Relaxed point defects in Zr3GaC2 (P63/mmc)

Each is one defect in a periodic cell, named by the atoms that it adds and removes. Nearby atoms may have rearranged, and its site needn't be the most stable one. Unless it was free, the lattice is the bulk crystal's, which may come from another functional.

One Ga vacancy (C36Ga17Zr54), relaxed in PBEsol:
107
Lattice="-9.9412 0 0 4.9706 -8.6093 0 0 0 19.3717" pbc="T T T"
Zr -1.673 -8.598 0.009
Zr 1.647 -8.598 0.009
Zr 4.958 -8.603 0.034
Zr -3.324 -5.738 0.009
Zr -0.013 -5.733 0.006
Zr 3.298 -5.738 0.009
Zr -1.664 -2.862 0.009
Zr 1.638 -2.863 0.009
C -3.333 -7.649 1.444
C -0.013 -7.642 1.399
C 3.307 -7.65 1.443
C -4.984 -4.797 1.405
C -1.667 -4.778 1.399
C 1.641 -4.778 1.399
C -6.659 -1.896 1.405
C -3.309 -1.896 1.405
C -0.013 -1.9 1.444
Zr -4.984 -6.66 2.61
Zr -1.665 -6.686 2.591
Zr 1.638 -6.686 2.591
Zr -6.64 -3.82 2.563
Zr -3.327 -3.82 2.563
Zr -0.013 -3.826 2.591
Zr -8.271 -0.965 2.61
Zr -4.984 -0.95 2.562
Zr -1.696 -0.965 2.611
Ga -1.508 -8.604 4.843
Ga 1.479 -8.602 4.843
Ga -0.014 -5.732 4.843
Ga -3.248 -5.594 4.843
Ga 3.22 -5.593 4.843
Ga -1.75 -3.004 4.843
Ga 1.725 -3.004 4.843
Ga -4.985 -2.863 4.843
Zr -4.984 -6.66 7.076
Zr -1.665 -6.686 7.095
Zr 1.638 -6.686 7.095
Zr -6.64 -3.82 7.123
Zr -3.327 -3.82 7.123
Zr -0.013 -3.826 7.095
Zr -8.271 -0.965 7.076
Zr -4.984 -0.95 7.124
Zr -1.696 -0.965 7.075
C -3.333 -7.649 8.242
C 3.307 -7.65 8.242
C -0.013 -1.9 8.242
C -0.013 -7.642 8.287
C -4.984 -4.797 8.281
C -1.667 -4.778 8.286
C 1.641 -4.778 8.287
C -6.659 -1.896 8.281
C -3.309 -1.896 8.281
Zr -1.673 -8.598 9.677
Zr 1.647 -8.598 9.677
Zr 4.958 -8.603 9.652
Zr -3.324 -5.738 9.677
Zr -0.013 -5.733 9.679
Zr 3.298 -5.738 9.677
Zr -4.984 -2.863 9.688
Zr -1.664 -2.862 9.676
Zr 1.638 -2.863 9.677
C -4.984 -6.693 11.071
C -1.671 -6.69 11.081
C 1.645 -6.69 11.081
C -6.641 -3.82 11.077
C -3.326 -3.82 11.077
C -0.013 -3.819 11.081
C -8.3 -0.948 11.071
C -4.984 -0.949 11.077
C -1.667 -0.948 11.071
Zr -3.33 -7.648 12.251
Zr -0.013 -7.647 12.258
Zr 3.304 -7.648 12.25
Zr -4.984 -4.778 12.252
Zr -1.671 -4.776 12.258
Zr 1.645 -4.776 12.258
Zr -6.642 -1.906 12.252
Zr -3.325 -1.906 12.253
Zr -0.013 -1.903 12.25
Ga -1.677 -8.608 14.529
Ga 1.652 -8.606 14.529
Ga 4.957 -8.604 14.529
Ga -3.337 -5.736 14.529
Ga -0.014 -5.734 14.529
Ga 3.312 -5.738 14.529
Ga -4.985 -2.865 14.529
Ga -1.668 -2.853 14.529
Ga 1.643 -2.851 14.529
Zr -3.33 -7.648 16.807
Zr -0.013 -7.647 16.8
Zr 3.304 -7.648 16.807
Zr -4.984 -4.778 16.806
Zr -1.671 -4.776 16.799
Zr 1.645 -4.776 16.799
Zr -6.642 -1.906 16.805
Zr -3.325 -1.906 16.805
Zr -0.013 -1.903 16.807
C -4.984 -6.693 17.987
C -1.671 -6.69 17.976
C 1.645 -6.69 17.976
C -6.641 -3.82 17.981
C -3.326 -3.82 17.981
C -0.013 -3.819 17.976
C -8.3 -0.948 17.987
C -4.984 -0.949 17.981
C -1.667 -0.948 17.987
Zr -4.984 -2.863 19.369
